Relaxed structures from a DFT study of these cases:
- the reaction In(SCH3)* + CH3SH(g) → In(SCH3)2* + H* (on O) at a top In atom (originally bonded to 5 O) on bare bixbyite In2O3(111)
- a top In atom (originally bonded to 5 O) carrying 1 SCH3 (the surface has 1 H on its O atoms) on bare bixbyite In2O3(111)
- a top In atom (originally bonded to 5 O) carrying 2 SCH3 (the surface has 2 H on its O atoms) on bare bixbyite In2O3(111)

They can include metastable forms and reference structures, such as a clean host or a free molecule. Learned potentials proposed many of the starting structures, and made any amorphous part.

A slab (C2H8In48O72S2), relaxed in r2SCAN+rVV10 with the first 40 atoms held:
132
Lattice="14.3236 0 0 -7.1618 12.4046 0 0 0 27.5" pbc="T T F"
O -0.072 6.263 6
O 1.769 9.211 6
O -1.705 9.331 6
O 3.417 6.011 6.369
O -3.668 6.436 6.37
O 0.243 12.359 6.369
O 10.505 0.03 6.508
O 8.788 2.981 6.468
O 1.933 3.287 6.508
O 5.347 3.3 6.468
O 7.343 6.12 6.468
O 9.039 9.083 6.508
In -0.003 8.268 6.784
In 6.966 1.944 6.857
In 9.152 5.06 6.857
In 5.36 5.396 6.857
In -1.804 5.543 6.966
In 3.259 8.071 6.965
In -1.463 11.191 6.966
In 10.611 2.016 7.104
In 3.6 2.203 7.105
In 1.517 5.307 7.093
In 7.267 8.181 7.105
In -3.327 8.433 7.094
In 1.802 11.065 7.093
In 0.326 2.225 7.333
In -5.4 11.005 7.333
In 5.066 11.575 7.333
O 1.904 0.682 7.372
O 12.775 1.308 7.37
O 6.798 10.41 7.373
O 5.116 0.781 7.595
O 11.085 4.04 7.595
O 5.277 7.579 7.595
O -0.346 4.232 7.854
O 3.665 9.989 7.854
O -3.326 10.585 7.854
O 1.596 7.308 8.069
O -1.633 7.364 8.07
O 0.03 10.133 8.069
O 7.21 2.204 8.965
O 5.438 5.032 8.978
O 8.804 5.144 8.954
O 10.515 1.813 9.224
O 7.48 8.208 9.235
O 3.509 2.39 9.252
O 1.933 4.859 9.368
O -3.909 8.295 9.37
O 1.976 11.654 9.35
O 0.308 1.987 9.467
O -5.589 11.166 9.481
O 5.287 11.68 9.462
In 10.531 3.999 9.737
In 5.351 1.305 9.769
In 12.581 1.361 9.816
In 5.567 7.115 9.792
In 6.856 10.219 9.83
In 2.043 0.864 9.876
In -0.012 4.15 9.969
In 7.152 4.147 9.976
In -3.584 10.332 9.963
In 3.587 10.347 9.961
In 1.726 6.905 10.13
In -2.041 7.423 10.122
In 0.307 10.435 10.09
In 8.725 1.139 10.167
In 3.795 4.278 10.242
In 8.966 6.984 10.182
O 1.887 9.031 10.434
O -0.347 6.257 10.511
O -1.572 9.525 10.495
O -1.956 3.391 10.563
O 5.181 9.036 10.592
O -3.249 12.375 10.601
O 6.843 0.049 10.694
O 10.828 5.891 10.713
O 3.786 6.432 10.777
O 8.878 3.201 10.974
O 7.123 6.08 10.97
O 5.61 3.068 11.126
O 1.695 1.019 11.948
O 12.714 0.957 11.864
O 7.132 10.565 11.875
O 0.292 4.019 12.058
O -3.848 10.068 12.09
O 3.485 10.714 12.069
H 6.712 2.398 12.179
O 3.285 4.074 12.31
O 9.045 0.697 12.386
O 1.508 7.041 12.375
O 9.192 7.499 12.359
O -1.901 7.573 12.64
In 2.104 9.118 12.573
In -1.785 9.639 12.626
O 0.342 10.228 12.597
In -0.293 6.011 12.718
In -1.536 2.962 12.831
In 10.722 6.095 12.842
In -3.88 12.183 12.79
In -0.054 12.352 12.792
In 5.338 9.596 12.864
In 11.079 0.18 12.992
In 9.086 2.92 13.047
In 3.522 6.246 12.981
In 8.6 9.486 12.991
O 6.959 2.178 13.125
In 7.336 6.373 13.073
In -0.005 0.012 13.156
In 1.695 2.867 13.167
In 5.066 3.442 13.388
O -1.983 4.958 13.425
O 5.471 5.509 13.384
O -1.89 11.611 13.416
O 8.956 4.976 13.455
O 3.768 8.286 13.467
O 10.928 2.225 13.629
O 6.917 8.355 13.604
O 3.558 1.719 13.817
O -5.463 11.345 13.947
O 5.395 11.449 13.95
O -0.023 1.97 13.982
S 1.719 5.095 14.674
H 3.706 1.682 14.776
H 5.685 0.859 15.481
H 7.233 1.688 15.775
S 5.39 3.28 15.853
C 6.18 1.644 16.057
C 1.834 4.916 16.48
H 2.773 4.425 16.727
H 0.994 4.31 16.816
H 1.791 5.9 16.941
H 6.121 1.384 17.113

A slab (C2H8In48O72S2), relaxed in r2SCAN+rVV10 with the first 40 atoms held:
132
Lattice="14.3236 0 0 -7.1618 12.4046 0 0 0 27.5" pbc="T T F"
O -0.072 6.263 6
O 1.769 9.211 6
O -1.705 9.331 6
O 3.417 6.011 6.369
O -3.668 6.436 6.37
O 0.243 12.359 6.369
O 10.505 0.03 6.508
O 8.788 2.981 6.468
O 1.933 3.287 6.508
O 5.347 3.3 6.468
O 7.343 6.12 6.468
O 9.039 9.083 6.508
In -0.003 8.268 6.784
In 6.966 1.944 6.857
In 9.152 5.06 6.857
In 5.36 5.396 6.857
In -1.804 5.543 6.966
In 3.259 8.071 6.965
In -1.463 11.191 6.966
In 10.611 2.016 7.104
In 3.6 2.203 7.105
In 1.517 5.307 7.093
In 7.267 8.181 7.105
In -3.327 8.433 7.094
In 1.802 11.065 7.093
In 0.326 2.225 7.333
In -5.4 11.005 7.333
In 5.066 11.575 7.333
O 1.904 0.682 7.372
O 12.775 1.308 7.37
O 6.798 10.41 7.373
O 5.116 0.781 7.595
O 11.085 4.04 7.595
O 5.277 7.579 7.595
O -0.346 4.232 7.854
O 3.665 9.989 7.854
O -3.326 10.585 7.854
O 1.596 7.308 8.069
O -1.633 7.364 8.07
O 0.03 10.133 8.069
O 7.282 2.177 8.938
O 5.426 5.084 8.959
O 8.818 5.131 8.958
O 3.454 2.371 9.229
O 7.468 8.224 9.233
O 10.502 1.819 9.253
O -3.916 8.297 9.342
O 1.955 4.848 9.402
O 1.979 11.654 9.4
O 0.305 1.981 9.481
O -5.601 11.155 9.476
O 5.276 11.679 9.464
In 5.353 1.283 9.716
In 2.056 0.836 9.841
In 12.573 1.36 9.823
In 10.516 3.98 9.77
In 5.561 7.11 9.791
In 6.839 10.218 9.823
In 7.164 4.142 9.949
In 0.004 4.141 9.965
In -3.591 10.334 9.963
In 3.571 10.347 9.973
In 1.769 6.882 10.135
In -2.051 7.427 10.099
In 0.304 10.416 10.107
In 8.695 1.152 10.237
In 8.965 6.993 10.159
In 3.822 4.237 10.283
O -0.31 6.283 10.486
O 1.885 8.979 10.478
O -1.59 9.509 10.487
O -1.934 3.405 10.575
O 5.153 9.032 10.6
O -3.235 12.367 10.604
O 6.823 0.013 10.657
O 10.845 5.891 10.697
O 3.788 6.393 10.849
O 5.573 3.105 10.851
O 7.132 6.092 10.938
O 8.856 3.207 11.071
O 1.716 0.951 11.92
O 12.683 0.954 11.874
O 7.089 10.582 11.872
H 5.785 2.275 11.995
O 0.322 4.054 12.087
O -3.881 10.09 12.074
O 3.409 10.754 12.086
O 9.194 7.549 12.299
O 3.31 3.979 12.414
O 8.827 0.802 12.565
In -0.343 6.041 12.627
O 1.511 6.966 12.585
O -1.933 7.56 12.6
In 2.066 9.099 12.612
In -1.83 9.609 12.619
O 0.299 10.218 12.551
In -1.559 2.971 12.824
In 10.726 6.117 12.823
In -3.848 12.201 12.848
In -0.253 12.364 12.776
O 5.75 1.748 12.877
In 5.314 9.618 12.862
In 11 0.212 13.001
In 1.699 2.76 13.015
In 3.609 6.213 13.03
In 7.38 6.394 13.027
In 8.581 9.508 12.967
In 14.276 0.001 13.159
In 8.994 2.969 13.209
O -1.955 4.975 13.428
O 5.59 5.415 13.361
O 9.019 5.079 13.466
O 3.772 8.289 13.462
O 10.907 2.247 13.586
O 6.901 8.363 13.591
O -1.972 11.463 13.557
O -0.006 1.994 13.946
In 4.951 3.455 13.868
O -5.495 11.361 13.951
O 5.339 11.471 13.953
O 3.301 1.71 14.174
H 2.975 1.481 15.053
H 6.267 0.84 15.236
S 7.3 3.068 15.182
S 3.259 4.879 15.302
H 8.03 0.786 15.573
C 7.101 1.337 15.737
H 5.184 6.22 15.885
C 4.305 5.871 16.422
H 6.9 1.345 16.807
H 3.725 6.723 16.771
H 4.6 5.257 17.269

A slab (C2H8In48O72S2), relaxed in r2SCAN+rVV10 with the first 40 atoms held:
132
Lattice="14.3236 0 0 -7.1618 12.4046 0 0 0 27.5" pbc="T T F"
O -0.072 6.263 6
O 1.769 9.211 6
O -1.705 9.331 6
O 3.417 6.011 6.369
O -3.668 6.436 6.37
O 0.243 12.359 6.369
O 10.505 0.03 6.508
O 8.788 2.981 6.468
O 1.933 3.287 6.508
O 5.347 3.3 6.468
O 7.343 6.12 6.468
O 9.039 9.083 6.508
In -0.003 8.268 6.784
In 6.966 1.944 6.857
In 9.152 5.06 6.857
In 5.36 5.396 6.857
In -1.804 5.543 6.966
In 3.259 8.071 6.965
In -1.463 11.191 6.966
In 10.611 2.016 7.104
In 3.6 2.203 7.105
In 1.517 5.307 7.093
In 7.267 8.181 7.105
In -3.327 8.433 7.094
In 1.802 11.065 7.093
In 0.326 2.225 7.333
In -5.4 11.005 7.333
In 5.066 11.575 7.333
O 1.904 0.682 7.372
O 12.775 1.308 7.37
O 6.798 10.41 7.373
O 5.116 0.781 7.595
O 11.085 4.04 7.595
O 5.277 7.579 7.595
O -0.346 4.232 7.854
O 3.665 9.989 7.854
O -3.326 10.585 7.854
O 1.596 7.308 8.069
O -1.633 7.364 8.07
O 0.03 10.133 8.069
O 7.224 2.197 8.959
O 5.432 5.041 8.978
O 8.807 5.145 8.952
O 10.522 1.812 9.228
O 3.507 2.387 9.247
O 7.474 8.212 9.234
O 1.938 4.855 9.373
O -3.922 8.303 9.362
O 1.982 11.643 9.357
O 0.31 1.988 9.473
O -5.594 11.177 9.483
O 5.284 11.679 9.463
In 10.533 3.996 9.741
In 5.356 1.298 9.761
In 12.582 1.359 9.818
In 5.556 7.113 9.798
In 6.854 10.22 9.832
In 2.047 0.873 9.896
In 0.005 4.138 9.973
In 7.158 4.144 9.967
In -3.594 10.343 9.962
In 3.587 10.339 9.967
In 1.742 6.899 10.129
In -2.062 7.44 10.108
In 0.309 10.427 10.091
In 8.732 1.134 10.174
In 3.805 4.269 10.246
In 8.958 6.987 10.175
O -0.339 6.276 10.462
O 1.883 9.008 10.455
O -1.581 9.534 10.483
O -1.941 3.401 10.568
O 5.179 9.031 10.593
O -3.249 12.382 10.608
O 6.845 0.038 10.685
O 10.829 5.891 10.709
O 3.766 6.427 10.804
O 8.885 3.201 10.978
O 7.118 6.08 10.961
O 5.621 3.069 11.092
O 12.721 0.964 11.866
O 7.123 10.575 11.876
O 1.707 1.051 11.974
H 6.688 2.354 12.099
O 0.303 4.062 12.091
O -3.861 10.08 12.086
O 3.487 10.702 12.078
O 3.319 4.035 12.301
O 9.177 7.507 12.347
O 9.056 0.678 12.38
O 1.463 7.016 12.487
In -0.372 6.046 12.604
O -1.946 7.584 12.589
In 2.103 9.105 12.59
In -1.801 9.65 12.613
O 0.337 10.21 12.587
In -1.542 2.972 12.827
In 10.69 6.087 12.836
In -3.871 12.203 12.807
In -0.05 12.335 12.787
In 5.331 9.598 12.872
In 11.08 0.184 12.99
O 6.952 2.13 13.041
In 3.491 6.204 13.023
In 8.593 9.501 12.989
In 9.049 2.91 13.064
In 7.328 6.383 13.062
In -0.001 0.033 13.162
In 1.717 2.9 13.214
In 5.11 3.435 13.389
O -1.986 4.98 13.432
O 8.943 4.979 13.446
O 5.477 5.508 13.38
O -1.889 11.601 13.413
O 3.766 8.264 13.464
O 10.919 2.242 13.606
O 6.915 8.364 13.612
O 3.622 1.724 13.839
O -5.466 11.36 13.946
O -0.027 2.005 13.984
O 5.398 11.461 13.95
H 3.845 1.624 14.78
S 2.319 4.814 14.983
H 0.73 6.642 15.147
H -0.085 5.049 15.303
C 0.797 5.636 15.567
S 5.89 3.058 15.719
H 5.589 5.445 16.029
C 5.493 4.566 16.663
H 0.841 5.725 16.651
H 4.48 4.517 17.054
H 6.203 4.628 17.486

A slab (C2H8In48O72S2), relaxed in r2SCAN+rVV10 with the first 40 atoms held:
132
Lattice="14.3236 0 0 -7.1618 12.4046 0 0 0 27.5" pbc="T T F"
O -0.072 6.263 6
O 1.769 9.211 6
O -1.705 9.331 6
O 3.417 6.011 6.369
O -3.668 6.436 6.37
O 0.243 12.359 6.369
O 10.505 0.03 6.508
O 8.788 2.981 6.468
O 1.933 3.287 6.508
O 5.347 3.3 6.468
O 7.343 6.12 6.468
O 9.039 9.083 6.508
In -0.003 8.268 6.784
In 6.966 1.944 6.857
In 9.152 5.06 6.857
In 5.36 5.396 6.857
In -1.804 5.543 6.966
In 3.259 8.071 6.965
In -1.463 11.191 6.966
In 10.611 2.016 7.104
In 3.6 2.203 7.105
In 1.517 5.307 7.093
In 7.267 8.181 7.105
In -3.327 8.433 7.094
In 1.802 11.065 7.093
In 0.326 2.225 7.333
In -5.4 11.005 7.333
In 5.066 11.575 7.333
O 1.904 0.682 7.372
O 12.775 1.308 7.37
O 6.798 10.41 7.373
O 5.116 0.781 7.595
O 11.085 4.04 7.595
O 5.277 7.579 7.595
O -0.346 4.232 7.854
O 3.665 9.989 7.854
O -3.326 10.585 7.854
O 1.596 7.308 8.069
O -1.633 7.364 8.07
O 0.03 10.133 8.069
O 7.28 2.179 8.939
O 5.425 5.086 8.962
O 8.817 5.133 8.959
O 3.456 2.374 9.23
O 7.468 8.223 9.233
O 10.501 1.818 9.253
O -3.918 8.295 9.342
O 1.957 4.848 9.405
O 1.977 11.652 9.399
O 0.307 1.982 9.48
O -5.601 11.154 9.473
O 5.276 11.68 9.463
In 5.354 1.285 9.715
In 2.06 0.834 9.832
In 12.573 1.361 9.82
In 10.514 3.98 9.769
In 5.561 7.111 9.795
In 6.839 10.218 9.82
In 0.004 4.143 9.963
In 7.163 4.145 9.955
In -3.591 10.332 9.962
In 3.57 10.348 9.973
In 1.777 6.881 10.134
In -2.053 7.426 10.099
In 0.303 10.414 10.108
In 8.693 1.151 10.236
In 8.963 6.993 10.165
In 3.825 4.239 10.292
O -0.303 6.29 10.486
O 1.884 8.973 10.483
O -1.59 9.507 10.486
O -1.934 3.407 10.571
O 5.153 9.035 10.596
O -3.233 12.364 10.595
O 6.821 0.013 10.656
O 10.847 5.889 10.699
O 5.574 3.106 10.857
O 7.131 6.093 10.946
O 3.788 6.394 10.859
O 8.857 3.208 11.068
O 1.724 0.948 11.912
O 12.686 0.957 11.87
O 7.094 10.586 11.868
H 5.725 2.255 12
O 0.316 4.056 12.084
O -3.878 10.092 12.071
O 3.402 10.764 12.081
O 9.197 7.547 12.304
O 3.301 3.987 12.428
O 0.296 10.219 12.545
O 8.813 0.807 12.564
In -0.348 6.047 12.62
O 1.511 6.959 12.629
O -1.936 7.557 12.599
In 2.063 9.101 12.615
In -1.831 9.606 12.619
In -1.56 2.971 12.818
In 10.724 6.114 12.826
In -3.832 12.209 12.841
In -0.265 12.368 12.775
O 5.649 1.703 12.863
In 5.32 9.623 12.859
In 11.001 0.213 12.996
In 1.696 2.754 12.993
In 7.373 6.389 13.041
In 8.586 9.511 12.965
In 3.625 6.225 13.051
In 14.28 0.001 13.156
In 8.993 2.969 13.204
O -1.952 4.974 13.435
O 5.59 5.391 13.363
O 3.778 8.303 13.439
O 9.018 5.075 13.468
O 10.906 2.246 13.579
O 6.905 8.366 13.577
O -1.972 11.452 13.568
O -0.004 1.994 13.943
In 4.921 3.439 13.881
O -5.485 11.369 13.944
O 5.342 11.475 13.947
O 3.267 1.717 14.207
H 1.151 4.692 14.838
H 2.923 1.427 15.061
S 7.276 3.034 15.146
H 6.241 0.809 15.226
S 3.507 5.048 15.426
H 8.008 0.752 15.534
C 7.084 1.306 15.71
C 1.794 4.475 15.695
H 1.751 3.408 15.905
H 1.389 5.011 16.552
H 6.9 1.321 16.783

A slab (C2H8In48O72S2), relaxed in r2SCAN+rVV10 with the first 40 atoms held:
132
Lattice="14.3236 0 0 -7.1618 12.4046 0 0 0 27.5" pbc="T T F"
O -0.072 6.263 6
O 1.769 9.211 6
O -1.705 9.331 6
O 3.417 6.011 6.369
O -3.668 6.436 6.37
O 0.243 12.359 6.369
O 10.505 0.03 6.508
O 8.788 2.981 6.468
O 1.933 3.287 6.508
O 5.347 3.3 6.468
O 7.343 6.12 6.468
O 9.039 9.083 6.508
In -0.003 8.268 6.784
In 6.966 1.944 6.857
In 9.152 5.06 6.857
In 5.36 5.396 6.857
In -1.804 5.543 6.966
In 3.259 8.071 6.965
In -1.463 11.191 6.966
In 10.611 2.016 7.104
In 3.6 2.203 7.105
In 1.517 5.307 7.093
In 7.267 8.181 7.105
In -3.327 8.433 7.094
In 1.802 11.065 7.093
In 0.326 2.225 7.333
In -5.4 11.005 7.333
In 5.066 11.575 7.333
O 1.904 0.682 7.372
O 12.775 1.308 7.37
O 6.798 10.41 7.373
O 5.116 0.781 7.595
O 11.085 4.04 7.595
O 5.277 7.579 7.595
O -0.346 4.232 7.854
O 3.665 9.989 7.854
O -3.326 10.585 7.854
O 1.596 7.308 8.069
O -1.633 7.364 8.07
O 0.03 10.133 8.069
O 8.798 5.158 8.944
O 7.2 2.208 8.988
O 5.449 5.05 8.985
O 10.502 1.834 9.233
O 3.508 2.376 9.247
O 7.475 8.201 9.229
O -3.911 8.307 9.341
O 1.97 11.647 9.342
O 1.921 4.868 9.353
O 0.291 1.983 9.476
O -5.597 11.136 9.468
O 5.29 11.68 9.463
In 10.541 4.004 9.736
In 2.04 0.829 9.83
In 5.375 1.278 9.836
In 5.563 7.134 9.765
In 6.849 10.216 9.823
In 12.554 1.341 9.898
In -0.012 4.125 9.974
In 7.159 4.136 9.986
In -3.585 10.345 9.963
In 3.578 10.356 9.966
In 1.75 6.908 10.12
In 8.985 6.989 10.128
In -2.033 7.452 10.1
In 0.308 10.442 10.113
In 8.71 1.147 10.178
In 3.774 4.27 10.186
O -0.31 6.271 10.484
O 1.911 8.985 10.462
O -1.595 9.53 10.456
O -1.951 3.394 10.597
O 5.179 9.03 10.579
O -3.259 12.381 10.594
O 10.86 5.905 10.689
O 6.864 0.041 10.802
O 3.793 6.422 10.804
O 8.885 3.333 11.011
O 7.128 6.098 10.982
O 5.544 3.116 11.134
O 1.576 0.853 11.863
O 12.606 0.927 11.948
O 7.109 10.524 11.879
H 5.827 5.377 12.04
O 0.297 4.01 12.102
O -3.84 10.116 12.093
O 3.495 10.703 12.06
O 9.075 0.892 12.239
O 3.115 4.15 12.238
O 9.258 7.572 12.283
O 0.336 10.119 12.448
In -0.341 6.016 12.617
O 1.481 6.999 12.586
O -1.901 7.59 12.585
In 2.138 9.13 12.616
In -1.786 9.67 12.594
In -3.533 6.146 12.813
In 5.345 9.596 12.848
In -1.547 2.921 12.885
In -3.818 12.221 12.857
In 1.703 2.659 12.974
O 5.662 5.386 13.004
In 3.46 6.212 12.996
In 8.628 9.54 12.99
In 0.2 12.197 12.988
In 9.215 2.985 13.056
In 7.562 6.467 13.068
In 10.918 0.115 13.203
In 4.835 3.289 13.216
In 7.097 12.379 13.169
O -1.949 4.966 13.439
O 3.822 8.236 13.45
O -1.8 11.574 13.443
O 9.082 5.072 13.532
O 3.52 1.758 13.652
O 6.964 8.345 13.654
O 10.964 2.232 13.776
O 0.014 1.961 13.978
O -5.468 11.366 13.962
O 5.382 11.396 13.995
S 6.97 2.218 14.135
O 1.908 11.77 14.336
S 3.693 4.883 15.186
H 1.895 11.47 15.249
H 5.056 6.877 15.548
H 6.008 5.39 15.744
C 6.854 2.065 15.943
C 5.046 5.863 15.944
H 5.922 1.55 16.167
H 7.706 1.487 16.291
H 6.859 3.054 16.392
H 4.882 5.894 17.019

A slab (C2H8In48O72S2), relaxed in r2SCAN+rVV10 with the first 40 atoms held:
132
Lattice="14.3236 0 0 -7.1618 12.4046 0 0 0 27.5" pbc="T T F"
O -0.072 6.263 6
O 1.769 9.211 6
O -1.705 9.331 6
O 3.417 6.011 6.369
O -3.668 6.436 6.37
O 0.243 12.359 6.369
O 10.505 0.03 6.508
O 8.788 2.981 6.468
O 1.933 3.287 6.508
O 5.347 3.3 6.468
O 7.343 6.12 6.468
O 9.039 9.083 6.508
In -0.003 8.268 6.784
In 6.966 1.944 6.857
In 9.152 5.06 6.857
In 5.36 5.396 6.857
In -1.804 5.543 6.966
In 3.259 8.071 6.965
In -1.463 11.191 6.966
In 10.611 2.016 7.104
In 3.6 2.203 7.105
In 1.517 5.307 7.093
In 7.267 8.181 7.105
In -3.327 8.433 7.094
In 1.802 11.065 7.093
In 0.326 2.225 7.333
In -5.4 11.005 7.333
In 5.066 11.575 7.333
O 1.904 0.682 7.372
O 12.775 1.308 7.37
O 6.798 10.41 7.373
O 5.116 0.781 7.595
O 11.085 4.04 7.595
O 5.277 7.579 7.595
O -0.346 4.232 7.854
O 3.665 9.989 7.854
O -3.326 10.585 7.854
O 1.596 7.308 8.069
O -1.633 7.364 8.07
O 0.03 10.133 8.069
O 8.807 5.189 8.942
O 7.186 2.229 8.957
O 5.45 5.052 8.99
O 10.536 1.822 9.211
O 7.48 8.206 9.233
O 3.512 2.382 9.259
O 1.973 11.64 9.301
O 1.915 4.844 9.395
O -3.936 8.31 9.376
O 0.295 1.978 9.495
O -5.598 11.168 9.491
O 5.298 11.667 9.474
In 10.521 4.012 9.742
In 2.056 0.859 9.848
In 5.387 1.297 9.82
In 5.599 7.102 9.786
In 6.857 10.206 9.813
In 12.552 1.34 9.894
In -3.575 10.343 9.95
In -0.033 4.14 9.969
In 7.16 4.164 9.993
In 3.563 10.346 9.953
In 8.713 1.156 10.104
In 1.716 6.921 10.096
In -2.051 7.463 10.103
In 0.31 10.471 10.114
In 8.963 6.987 10.201
In 3.787 4.258 10.272
O -0.321 6.299 10.495
O 1.892 8.993 10.489
O -1.588 9.537 10.452
O 12.356 3.4 10.603
O 5.184 9.019 10.583
O -3.251 12.376 10.597
O 10.849 5.932 10.715
O 3.743 6.453 10.683
O 6.859 0.061 10.753
O 8.872 3.274 10.927
O 7.171 6.109 11.027
O 5.542 3.136 11.104
O 12.699 0.929 11.945
O 7.15 10.441 11.904
O 1.754 0.987 11.957
O 3.51 10.703 12.042
O 9.21 0.785 12.09
O 0.242 4.063 12.088
O -3.812 10.085 12.081
O 3.16 4.145 12.393
O 0.344 10.217 12.444
O 9.122 7.524 12.48
In -0.353 6.067 12.632
O 1.502 7.004 12.648
O -1.92 7.615 12.599
In -1.729 9.693 12.59
In 2.104 9.176 12.651
In 10.773 6.117 12.837
In 3.549 6.281 12.799
In 5.289 9.655 12.762
In -3.776 12.177 12.793
In -1.6 2.949 12.886
In 1.649 2.835 13.003
In 9.089 2.823 13
In 8.687 9.511 12.995
In 0.2 12.388 12.954
O 5.425 5.517 13.066
In 14.295 0.008 13.173
In 10.938 0.121 13.185
In 7.435 6.181 13.197
In 5.579 3.424 13.261
O 9.155 4.916 13.338
O 3.817 8.276 13.44
O -1.805 11.611 13.424
O 7.176 2.06 13.486
O -1.923 4.997 13.49
O 10.934 2.212 13.738
O 6.884 8.321 13.816
O -5.442 11.361 13.941
O 0.02 2.004 13.982
O 5.427 11.399 13.975
S 3.797 1.94 14.322
O 1.915 11.779 14.294
H 6.611 8.331 14.743
H 1.87 11.809 15.254
S 6.714 4.789 15.378
H 5.034 0.431 15.692
H 9.044 4.237 15.758
C 4.29 1.194 15.905
H 7.986 2.821 15.955
C 8.094 3.887 16.156
H 3.404 0.749 16.354
H 4.694 1.978 16.542
H 8.061 4.058 17.231

A slab (C2H8In48O72S2), relaxed in r2SCAN+rVV10 with the first 40 atoms held:
132
Lattice="14.3236 0 0 -7.1618 12.4046 0 0 0 27.5" pbc="T T F"
O -0.072 6.263 6
O 1.769 9.211 6
O -1.705 9.331 6
O 3.417 6.011 6.369
O -3.668 6.436 6.37
O 0.243 12.359 6.369
O 10.505 0.03 6.508
O 8.788 2.981 6.468
O 1.933 3.287 6.508
O 5.347 3.3 6.468
O 7.343 6.12 6.468
O 9.039 9.083 6.508
In -0.003 8.268 6.784
In 6.966 1.944 6.857
In 9.152 5.06 6.857
In 5.36 5.396 6.857
In -1.804 5.543 6.966
In 3.259 8.071 6.965
In -1.463 11.191 6.966
In 10.611 2.016 7.104
In 3.6 2.203 7.105
In 1.517 5.307 7.093
In 7.267 8.181 7.105
In -3.327 8.433 7.094
In 1.802 11.065 7.093
In 0.326 2.225 7.333
In -5.4 11.005 7.333
In 5.066 11.575 7.333
O 1.904 0.682 7.372
O 12.775 1.308 7.37
O 6.798 10.41 7.373
O 5.116 0.781 7.595
O 11.085 4.04 7.595
O 5.277 7.579 7.595
O -0.346 4.232 7.854
O 3.665 9.989 7.854
O -3.326 10.585 7.854
O 1.596 7.308 8.069
O -1.633 7.364 8.07
O 0.03 10.133 8.069
O 7.285 2.174 8.939
O 5.426 5.084 8.958
O 8.818 5.132 8.957
O 3.452 2.369 9.228
O 7.469 8.221 9.233
O 10.502 1.821 9.255
O -3.916 8.296 9.343
O 1.953 4.85 9.401
O 1.98 11.653 9.396
O 0.304 1.982 9.48
O -5.601 11.154 9.476
O 5.277 11.679 9.464
In 5.355 1.278 9.717
In 2.054 0.836 9.837
In 12.572 1.36 9.824
In 10.516 3.98 9.771
In 5.561 7.11 9.791
In 6.839 10.216 9.822
In 7.163 4.14 9.944
In 0.002 4.143 9.964
In -3.59 10.333 9.962
In 3.571 10.346 9.974
In 1.769 6.885 10.135
In -2.05 7.429 10.1
In 0.305 10.422 10.107
In 8.699 1.149 10.24
In 8.965 6.991 10.158
In 3.819 4.237 10.277
O -0.311 6.284 10.486
O 1.883 8.981 10.48
O -1.588 9.512 10.485
O -1.934 3.406 10.576
O 5.154 9.03 10.598
O -3.239 12.367 10.604
O 6.821 0.013 10.667
O 10.846 5.891 10.698
O 5.568 3.103 10.841
O 3.789 6.393 10.847
O 7.131 6.087 10.94
O 8.853 3.217 11.074
O 1.711 0.95 11.918
O 12.686 0.956 11.875
O 7.09 10.577 11.872
H 5.872 2.316 11.982
O 0.323 4.056 12.086
O -3.881 10.081 12.073
O 3.42 10.747 12.087
O 9.192 7.541 12.299
O 3.313 3.983 12.41
O 8.859 0.792 12.526
In -0.34 6.045 12.626
O 1.513 6.968 12.581
O -1.931 7.566 12.6
In 2.071 9.101 12.614
In -1.822 9.619 12.617
O 0.305 10.222 12.562
In -1.557 2.973 12.825
In 10.732 6.119 12.823
In -3.858 12.187 12.835
In -0.229 12.374 12.795
O 5.906 1.825 12.887
In 5.315 9.616 12.864
In 11.002 0.214 13.003
In 1.702 2.762 13.011
In 3.608 6.213 13.026
In 7.383 6.384 13.027
In 8.579 9.502 12.966
In 14.277 0.002 13.158
In 8.991 2.964 13.206
O -1.948 4.98 13.433
O 5.588 5.421 13.383
O 9.034 5.081 13.496
O 3.774 8.286 13.466
O -1.97 11.486 13.528
O 10.911 2.255 13.589
O 6.903 8.356 13.593
O 0.001 1.996 13.946
In 4.953 3.457 13.866
O -5.495 11.357 13.948
O 5.343 11.471 13.952
O 3.347 1.723 14.127
H 3.089 1.487 15.028
S 7.258 2.786 15.115
S 3.241 4.882 15.298
H 8.181 4.883 15.904
H 5.165 6.221 15.899
C 7.918 3.935 16.366
C 4.258 5.909 16.414
H 3.681 6.788 16.694
H 8.805 3.494 16.818
H 7.158 4.08 17.131
H 4.501 5.333 17.306
